Relaxed structures: Cmmm Nb5B6(010) on Fm-3m Pd(110)

6 cells of Nb5B6(010) on 6 of Pd(110), with [001] along [1-1-1]; the film is strained by +2.3% and +1.0% in the plane and −0.6% along its normal. The learned potential PET-MAD placed the film on the substrate, for up to three pairs of terminations. DFT then relaxed up to 6 Å on each side of the interface, with the rest of the substrate held and the rest of the film rigid, and the same atoms of each slab alone.

The interface (72 B, 60 Nb and 54 Pd atoms), relaxed in r2SCAN+rVV10:
186
Lattice="5.5115 3.8972 0 -5.5115 7.7944 0 0 0 48" pbc="T T F"
Pd -2.748 3.897 7.298
Pd 0.008 3.897 7.298
Pd 2.763 3.897 7.298
Pd -5.504 7.794 7.298
Pd -2.748 7.794 7.298
Pd 0.008 7.794 7.298
Pd -1.371 1.949 8.567
Pd 1.385 1.949 8.567
Pd -4.127 5.847 8.567
Pd -1.371 5.847 8.567
Pd 1.385 5.847 8.567
Pd -1.371 9.744 8.567
Pd -2.749 3.899 9.98
Pd 0.006 3.899 9.98
Pd 2.762 3.899 9.98
Pd -5.505 7.796 9.98
Pd -2.749 7.796 9.98
Pd 0.006 7.796 9.98
Pd -1.377 1.95 11.352
Pd 1.379 1.95 11.352
Pd -4.133 5.847 11.352
Pd -1.377 5.847 11.352
Pd 1.379 5.847 11.352
Pd -1.377 9.744 11.352
Pd 0 0 12.7
Pd -2.756 3.897 12.7
Pd 0 3.897 12.7
Pd 2.756 3.897 12.7
Pd -2.756 7.794 12.7
Pd 0 7.794 12.7
Pd -1.375 9.743 14.008
Pd -1.375 1.945 14.1
Pd 1.385 1.924 14.063
Pd 1.381 5.846 14.125
Pd -4.135 5.872 14.064
Pd -1.373 5.85 14.101
Pd 2.728 3.959 15.421
Pd 0.044 7.737 15.422
Pd -2.691 3.926 15.468
Pd -0.053 3.869 15.469
Pd 0.011 0.088 15.559
Pd -2.75 7.71 15.558
Pd -1.368 9.746 16.574
Pd 1.524 2.051 16.721
Pd 1.254 9.642 16.724
Pd 3.915 5.695 16.968
Pd -1.141 6.005 16.969
Pd 1.143 4.618 17.674
Pd 1.632 7.079 17.679
Pd 0.342 1.1 18.649
Pd 3.293 3.302 18.558
Pd -1.366 3.902 18.576
Pd -3.078 6.716 18.646
Pd -0.514 8.404 18.56
Nb 0.962 3.597 20.017
Nb 3.577 5.546 19.987
Nb -0.8 6.162 19.987
Nb 1.817 8.113 20.017
Nb -2.742 8.839 20.085
Nb 0.009 10.665 20.085
B -1.367 3.906 20.839
B 0.441 1.307 20.858
B 3.231 3.271 20.869
B 1.389 5.854 20.884
B -3.174 6.506 20.857
B -0.453 8.438 20.869
B -0.466 2.599 21.783
B 2.301 4.563 21.817
B -2.267 5.213 21.783
B 0.477 7.146 21.816
B -4.122 7.803 21.821
B -1.367 9.752 21.836
Nb 1.842 2.289 22.56
Nb 4.592 4.231 22.555
Nb 0.009 4.878 22.555
Nb 2.769 6.832 22.555
Nb -1.814 7.478 22.555
Nb 0.937 9.42 22.559
Nb -0.45 2.608 24.397
Nb 2.309 4.558 24.401
Nb -2.283 5.204 24.397
Nb 0.47 7.152 24.401
Nb -4.122 7.803 24.392
Nb -1.367 9.752 24.398
B 1.848 2.282 25.104
B 4.604 4.23 25.104
B 0.011 4.88 25.104
B 2.767 6.829 25.104
B -1.826 7.478 25.104
B 0.93 9.427 25.104
B 0.93 3.582 26.067
B 3.686 5.531 26.067
B -0.907 6.18 26.067
B 1.849 8.129 26.067
B -2.744 8.778 26.067
B 0.011 10.727 26.067
Nb 0.471 1.309 26.963
Nb 3.227 3.258 26.963
Nb -1.366 3.907 26.963
Nb 1.39 5.856 26.963
Nb -3.203 6.505 26.963
Nb -0.448 8.454 26.963
B 0.929 3.582 27.86
B 3.685 5.531 27.86
B -0.908 6.18 27.86
B 1.848 8.129 27.86
B -2.745 8.779 27.86
B 0.011 10.727 27.86
B 1.848 2.283 28.822
B 4.604 4.232 28.822
B 0.011 4.881 28.822
B 2.766 6.83 28.822
B -1.826 7.48 28.822
B 0.929 9.428 28.822
Nb -0.449 2.608 29.541
Nb 2.307 4.557 29.541
Nb -2.286 5.206 29.541
Nb 0.47 7.155 29.541
Nb -4.123 7.804 29.541
Nb -1.368 9.753 29.541
Nb 1.847 2.284 31.363
Nb 4.603 4.232 31.363
Nb 0.01 4.882 31.363
Nb 2.765 6.83 31.363
Nb -1.828 7.48 31.363
Nb 0.928 9.429 31.363
B -0.449 2.607 32.094
B 2.307 4.556 32.094
B -2.286 5.205 32.094
B 0.47 7.154 32.094
B -4.123 7.803 32.094
B -1.367 9.752 32.094
B 0.47 1.309 33.141
B 3.226 3.257 33.141
B -1.367 3.907 33.141
B 1.389 5.856 33.141
B -3.204 6.505 33.141
B -0.449 8.454 33.141
Nb 0.929 3.582 33.87
Nb 3.685 5.53 33.87
Nb -0.908 6.18 33.87
Nb 1.848 8.128 33.87
Nb -2.745 8.778 33.87
Nb 0.011 10.726 33.87
Nb 0.469 1.309 35.692
Nb 3.225 3.257 35.692
Nb -1.368 3.907 35.692
Nb 1.388 5.856 35.692
Nb -3.205 6.505 35.692
Nb -0.449 8.454 35.692
B 0.929 3.582 36.406
B 3.684 5.531 36.406
B -0.908 6.18 36.406
B 1.847 8.129 36.406
B -2.746 8.778 36.406
B 0.01 10.727 36.406
B 1.846 2.283 37.36
B 4.601 4.232 37.36
B 0.008 4.881 37.36
B 2.764 6.83 37.36
B -1.829 7.479 37.36
B 0.927 9.428 37.36
Nb -0.448 2.608 38.264
Nb 2.308 4.556 38.264
Nb -2.285 5.206 38.264
Nb 0.47 7.155 38.264
Nb -4.122 7.804 38.264
Nb -1.367 9.753 38.264
B 1.845 2.283 39.146
B 4.601 4.231 39.146
B 0.008 4.881 39.146
B 2.764 6.829 39.146
B -1.829 7.479 39.146
B 0.927 9.428 39.146
B 0.927 3.581 40.083
B 3.683 5.53 40.083
B -0.91 6.179 40.083
B 1.846 8.128 40.083
B -2.747 8.777 40.083
B 0.009 10.726 40.083
Nb 0.47 1.308 40.765
Nb 3.226 3.257 40.765
Nb -1.367 3.907 40.765
Nb 1.389 5.855 40.765
Nb -3.204 6.505 40.765
Nb -0.448 8.453 40.765

The strained slab of Cmmm Nb5B6(010) alone (72 B and 60 Nb atoms), relaxed in r2SCAN+rVV10:
132
Lattice="5.5115 3.8972 0 -5.5115 7.7944 0 0 0 34.56" pbc="T T F"
Nb 0.932 3.585 6.959
Nb 3.687 5.533 6.959
Nb -0.905 6.183 6.959
Nb 1.85 8.132 6.959
Nb -2.743 8.781 6.959
Nb 0.013 10.73 6.959
B 0.472 1.311 7.62
B 3.228 3.26 7.62
B -1.365 3.909 7.62
B 1.391 5.858 7.62
B -3.202 6.508 7.62
B -0.446 8.456 7.62
B -0.446 2.61 8.629
B 2.31 4.559 8.629
B -2.283 5.209 8.629
B 0.472 7.157 8.629
B -4.12 7.807 8.629
B -1.365 9.755 8.629
Nb 1.85 2.286 9.367
Nb 4.606 4.234 9.367
Nb 0.013 4.884 9.367
Nb 2.769 6.832 9.367
Nb -1.824 7.482 9.367
Nb 0.932 9.431 9.367
Nb -0.446 2.61 11.229
Nb 2.31 4.559 11.229
Nb -2.284 5.209 11.229
Nb 0.472 7.157 11.229
Nb -4.121 7.807 11.229
Nb -1.365 9.755 11.229
B 1.85 2.285 11.93
B 4.606 4.234 11.93
B 0.013 4.883 11.93
B 2.768 6.832 11.93
B -1.824 7.482 11.93
B 0.931 9.43 11.93
B 0.932 3.586 12.893
B 3.688 5.534 12.893
B -0.905 6.184 12.893
B 1.85 8.132 12.893
B -2.743 8.782 12.893
B 0.013 10.731 12.893
Nb 0.473 1.312 13.789
Nb 3.229 3.261 13.789
Nb -1.364 3.911 13.789
Nb 1.392 5.859 13.789
Nb -3.201 6.509 13.789
Nb -0.446 8.457 13.789
B 0.931 3.586 14.686
B 3.687 5.534 14.686
B -0.906 6.184 14.686
B 1.85 8.133 14.686
B -2.743 8.782 14.686
B 0.013 10.731 14.686
B 1.85 2.287 15.648
B 4.605 4.235 15.648
B 0.013 4.885 15.648
B 2.768 6.834 15.648
B -1.825 7.483 15.648
B 0.931 9.432 15.648
Nb -0.447 2.612 16.367
Nb 2.309 4.56 16.367
Nb -2.284 5.21 16.367
Nb 0.471 7.158 16.367
Nb -4.122 7.808 16.367
Nb -1.366 9.757 16.367
Nb 1.848 2.287 18.189
Nb 4.604 4.236 18.189
Nb 0.011 4.885 18.189
Nb 2.767 6.834 18.189
Nb -1.826 7.483 18.189
Nb 0.93 9.432 18.189
B -0.447 2.611 18.92
B 2.309 4.559 18.92
B -2.284 5.209 18.92
B 0.472 7.157 18.92
B -4.121 7.807 18.92
B -1.365 9.756 18.92
B 0.472 1.312 19.967
B 3.228 3.261 19.967
B -1.365 3.91 19.967
B 1.39 5.859 19.967
B -3.203 6.509 19.967
B -0.447 8.457 19.967
Nb 0.931 3.585 20.696
Nb 3.687 5.534 20.696
Nb -0.906 6.183 20.696
Nb 1.85 8.132 20.696
Nb -2.743 8.781 20.696
Nb 0.012 10.73 20.696
Nb 0.471 1.312 22.518
Nb 3.227 3.261 22.518
Nb -1.366 3.911 22.518
Nb 1.39 5.859 22.518
Nb -3.203 6.509 22.518
Nb -0.448 8.457 22.518
B 0.931 3.585 23.232
B 3.686 5.534 23.232
B -0.907 6.184 23.232
B 1.849 8.132 23.232
B -2.744 8.782 23.232
B 0.012 10.73 23.232
B 1.847 2.287 24.186
B 4.603 4.235 24.186
B 0.01 4.885 24.186
B 2.766 6.833 24.186
B -1.827 7.483 24.186
B 0.929 9.432 24.186
Nb -0.446 2.611 25.09
Nb 2.309 4.56 25.09
Nb -2.284 5.209 25.09
Nb 0.472 7.158 25.09
Nb -4.121 7.808 25.09
Nb -1.365 9.756 25.09
B 1.847 2.286 25.972
B 4.603 4.235 25.972
B 0.01 4.884 25.972
B 2.766 6.833 25.972
B -1.827 7.482 25.972
B 0.929 9.431 25.972
B 0.929 3.585 26.909
B 3.685 5.533 26.909
B -0.908 6.183 26.909
B 1.848 8.131 26.909
B -2.745 8.781 26.909
B 0.01 10.729 26.909
Nb 0.472 1.312 27.591
Nb 3.228 3.261 27.591
Nb -1.365 3.91 27.591
Nb 1.391 5.859 27.591
Nb -3.202 6.508 27.591
Nb -0.446 8.457 27.591

The interface (72 B, 60 Nb and 54 Pd atoms), relaxed in r2SCAN+rVV10:
186
Lattice="5.5115 3.8972 0 -5.5115 7.7944 0 0 0 48" pbc="T T F"
Pd -2.748 3.897 7.313
Pd 0.008 3.897 7.313
Pd 2.763 3.897 7.313
Pd -5.504 7.794 7.313
Pd -2.748 7.794 7.313
Pd 0.008 7.794 7.313
Pd -1.371 1.949 8.582
Pd 1.385 1.949 8.582
Pd -4.127 5.847 8.582
Pd -1.371 5.847 8.582
Pd 1.385 5.847 8.582
Pd -1.371 9.744 8.582
Pd -2.749 3.899 9.995
Pd 0.006 3.899 9.995
Pd 2.762 3.899 9.995
Pd -5.505 7.796 9.995
Pd -2.749 7.796 9.995
Pd 0.006 7.796 9.995
Pd -1.377 1.95 11.367
Pd 1.379 1.95 11.367
Pd -4.133 5.847 11.367
Pd -1.377 5.847 11.367
Pd 1.379 5.847 11.367
Pd -1.377 9.744 11.367
Pd 0 0 12.715
Pd -2.756 3.897 12.715
Pd 0 3.897 12.715
Pd 2.756 3.897 12.715
Pd -2.756 7.794 12.715
Pd 0 7.794 12.715
Pd 1.377 1.949 14.025
Pd -4.131 5.848 14.118
Pd -1.379 5.846 14.144
Pd 1.374 5.844 14.118
Pd 4.136 5.819 14.081
Pd -1.382 9.771 14.081
Pd -0.036 3.946 15.421
Pd -2.723 7.749 15.421
Pd 0.055 7.83 15.486
Pd 2.696 7.759 15.486
Pd 2.757 3.989 15.576
Pd -0.002 11.606 15.574
Pd 1.378 1.953 16.595
Pd -1.236 2.048 16.751
Pd -1.519 9.645 16.75
Pd 1.125 5.687 16.973
Pd -3.889 6.014 16.976
Pd -1.616 4.614 17.675
Pd -1.147 7.083 17.679
Pd 0.532 3.314 18.573
Pd 3.05 4.965 18.644
Pd 1.374 7.8 18.557
Pd -3.294 8.39 18.575
Pd -0.305 10.643 18.642
Nb -1.81 3.604 20.022
Nb 0.785 5.568 19.987
Nb -3.552 6.139 19.987
Nb -0.954 8.104 20.022
Nb -0.03 1.064 20.084
Nb 2.776 2.85 20.084
B 3.17 5.205 20.84
B 1.373 7.802 20.82
B -0.424 10.4 20.839
B 0.467 3.275 20.855
B -1.383 5.854 20.873
B -3.232 8.433 20.855
B 1.373 1.957 21.743
B 4.129 3.905 21.723
B -0.464 4.559 21.733
B 2.268 6.495 21.692
B -2.302 7.149 21.733
B 0.478 9.11 21.692
Nb -0.935 2.28 22.637
Nb 1.827 4.233 22.619
Nb -2.771 4.875 22.623
Nb 0.005 6.833 22.623
Nb -4.593 7.475 22.619
Nb -1.83 9.428 22.637
B 1.373 1.957 23.541
B 4.129 3.905 23.528
B -0.462 4.556 23.539
B 2.287 6.499 23.526
B -2.304 7.152 23.539
B 0.458 9.106 23.526
B 0.453 3.257 24.489
B 3.207 5.203 24.48
B -1.383 5.854 24.486
B 1.373 7.803 24.483
B -3.219 8.451 24.489
B -0.461 10.402 24.48
Nb -0.005 0.982 25.203
Nb 2.751 2.931 25.203
Nb -1.842 3.58 25.203
Nb 0.914 5.529 25.203
Nb -3.679 6.179 25.203
Nb -0.923 8.127 25.203
Nb 0.454 3.256 27.025
Nb 3.209 5.205 27.025
Nb -1.383 5.854 27.025
Nb 1.372 7.803 27.025
Nb -3.221 8.452 27.025
Nb -0.465 10.401 27.025
B -0.005 0.981 27.756
B 2.751 2.93 27.756
B -1.842 3.579 27.756
B 0.914 5.528 27.756
B -3.679 6.178 27.756
B -0.923 8.126 27.756
B -0.923 2.281 28.803
B 1.833 4.23 28.803
B -2.76 4.879 28.803
B -0.004 6.828 28.803
B -4.597 7.477 28.803
B -1.842 9.426 28.803
Nb 1.373 1.956 29.532
Nb 4.129 3.904 29.532
Nb -0.464 4.554 29.532
Nb 2.292 6.502 29.532
Nb -2.301 7.152 29.532
Nb 0.455 9.101 29.532
Nb -0.924 2.281 31.354
Nb 1.832 4.23 31.354
Nb -2.761 4.879 31.354
Nb -0.005 6.828 31.354
Nb -4.598 7.477 31.354
Nb -1.842 9.426 31.354
B 1.374 1.955 32.073
B 4.129 3.904 32.073
B -0.464 4.553 32.073
B 2.292 6.502 32.073
B -2.301 7.151 32.073
B 0.455 9.1 32.073
B 0.455 3.255 33.036
B 3.211 5.204 33.036
B -1.382 5.853 33.036
B 1.374 7.802 33.036
B -3.219 8.452 33.036
B -0.463 10.4 33.036
Nb -0.003 0.982 33.933
Nb 2.752 2.931 33.933
Nb -1.841 3.58 33.933
Nb 0.915 5.529 33.933
Nb -3.678 6.179 33.933
Nb -0.922 8.127 33.933
B 0.455 3.256 34.829
B 3.211 5.204 34.829
B -1.382 5.854 34.829
B 1.373 7.802 34.829
B -3.22 8.452 34.829
B -0.464 10.4 34.829
B 1.373 1.956 35.792
B 4.129 3.905 35.792
B -0.464 4.555 35.792
B 2.292 6.503 35.792
B -2.301 7.153 35.792
B 0.455 9.101 35.792
Nb -0.923 2.282 36.496
Nb 1.832 4.231 36.496
Nb -2.76 4.88 36.496
Nb -0.005 6.829 36.496
Nb -4.598 7.479 36.496
Nb -1.842 9.427 36.496
Nb 1.374 1.955 38.328
Nb 4.13 3.904 38.328
Nb -0.463 4.554 38.328
Nb 2.292 6.502 38.328
Nb -2.3 7.152 38.328
Nb 0.455 9.1 38.328
B -0.923 2.281 39.059
B 1.832 4.23 39.059
B -2.761 4.879 39.059
B -0.005 6.828 39.059
B -4.598 7.477 39.059
B -1.842 9.426 39.059
B -0.006 0.981 40.046
B 2.75 2.93 40.046
B -1.843 3.579 40.046
B 0.913 5.528 40.046
B -3.68 6.177 40.046
B -0.924 8.126 40.046
Nb 0.456 3.255 40.753
Nb 3.212 5.204 40.753
Nb -1.381 5.854 40.753
Nb 1.375 7.802 40.753
Nb -3.218 8.452 40.753
Nb -0.462 10.4 40.753

The strained slab of Cmmm Nb5B6(010) alone (72 B and 60 Nb atoms), relaxed in r2SCAN+rVV10:
132
Lattice="5.5115 3.8972 0 -5.5115 7.7944 0 0 0 34.56" pbc="T T F"
Nb -0.007 0.985 6.958
Nb 2.749 2.934 6.958
Nb -1.844 3.583 6.958
Nb 0.912 5.532 6.958
Nb -3.681 6.181 6.958
Nb -0.926 8.13 6.958
B 0.452 3.259 7.61
B 3.208 5.207 7.61
B -1.385 5.857 7.61
B 1.371 7.805 7.61
B -3.222 8.455 7.61
B -0.466 10.403 7.61
B 1.371 1.96 8.524
B 4.127 3.908 8.524
B -0.466 4.558 8.524
B 2.289 6.506 8.524
B -2.304 7.156 8.524
B 0.452 9.105 8.524
Nb -0.926 2.285 9.467
Nb 1.83 4.233 9.467
Nb -2.763 4.883 9.467
Nb -0.007 6.831 9.467
Nb -4.6 7.481 9.467
Nb -1.844 9.429 9.467
B 1.371 1.96 10.366
B 4.127 3.908 10.366
B -0.466 4.558 10.366
B 2.289 6.506 10.366
B -2.304 7.156 10.366
B 0.452 9.104 10.366
B 0.452 3.259 11.315
B 3.208 5.207 11.315
B -1.385 5.857 11.315
B 1.371 7.806 11.315
B -3.222 8.455 11.315
B -0.466 10.404 11.315
Nb -0.007 0.985 12.042
Nb 2.749 2.934 12.042
Nb -1.844 3.583 12.042
Nb 0.912 5.532 12.042
Nb -3.681 6.182 12.042
Nb -0.925 8.13 12.042
Nb 0.452 3.259 13.863
Nb 3.207 5.207 13.863
Nb -1.385 5.857 13.863
Nb 1.37 7.806 13.863
Nb -3.223 8.455 13.863
Nb -0.467 10.404 13.863
B -0.007 0.984 14.594
B 2.749 2.933 14.594
B -1.844 3.582 14.594
B 0.912 5.531 14.594
B -3.681 6.181 14.594
B -0.925 8.129 14.594
B -0.925 2.284 15.641
B 1.831 4.233 15.641
B -2.762 4.882 15.641
B -0.006 6.831 15.641
B -4.599 7.48 15.641
B -1.844 9.429 15.641
Nb 1.371 1.959 16.371
Nb 4.127 3.907 16.371
Nb -0.466 4.557 16.371
Nb 2.29 6.505 16.371
Nb -2.303 7.155 16.371
Nb 0.453 9.104 16.371
Nb -0.926 2.284 18.192
Nb 1.83 4.233 18.192
Nb -2.763 4.882 18.192
Nb -0.007 6.831 18.192
Nb -4.6 7.48 18.192
Nb -1.845 9.429 18.192
B 1.372 1.958 18.912
B 4.127 3.906 18.912
B -0.466 4.556 18.912
B 2.29 6.505 18.912
B -2.303 7.154 18.912
B 0.453 9.103 18.912
B 0.453 3.258 19.875
B 3.209 5.207 19.875
B -1.384 5.856 19.875
B 1.372 7.805 19.875
B -3.221 8.455 19.875
B -0.465 10.403 19.875
Nb -0.005 0.985 20.771
Nb 2.75 2.934 20.771
Nb -1.843 3.583 20.771
Nb 0.913 5.532 20.771
Nb -3.68 6.182 20.771
Nb -0.924 8.13 20.771
B 0.453 3.259 21.668
B 3.209 5.207 21.668
B -1.384 5.857 21.668
B 1.371 7.805 21.668
B -3.221 8.455 21.668
B -0.466 10.403 21.668
B 1.371 1.959 22.63
B 4.127 3.908 22.63
B -0.466 4.558 22.63
B 2.29 6.506 22.63
B -2.303 7.156 22.63
B 0.453 9.104 22.63
Nb -0.925 2.285 23.335
Nb 1.83 4.234 23.335
Nb -2.763 4.883 23.335
Nb -0.007 6.832 23.335
Nb -4.6 7.482 23.335
Nb -1.844 9.43 23.335
Nb 1.372 1.958 25.167
Nb 4.128 3.907 25.167
Nb -0.465 4.557 25.167
Nb 2.29 6.505 25.167
Nb -2.302 7.155 25.167
Nb 0.453 9.103 25.167
B -0.926 2.284 25.898
B 1.83 4.233 25.898
B -2.763 4.882 25.898
B -0.007 6.831 25.898
B -4.6 7.48 25.898
B -1.844 9.429 25.898
B -0.008 0.984 26.885
B 2.748 2.933 26.885
B -1.845 3.582 26.885
B 0.911 5.531 26.885
B -3.682 6.18 26.885
B -0.926 8.129 26.885
Nb 0.454 3.258 27.591
Nb 3.21 5.207 27.591
Nb -1.383 5.857 27.591
Nb 1.373 7.805 27.591
Nb -3.22 8.455 27.591
Nb -0.464 10.403 27.591
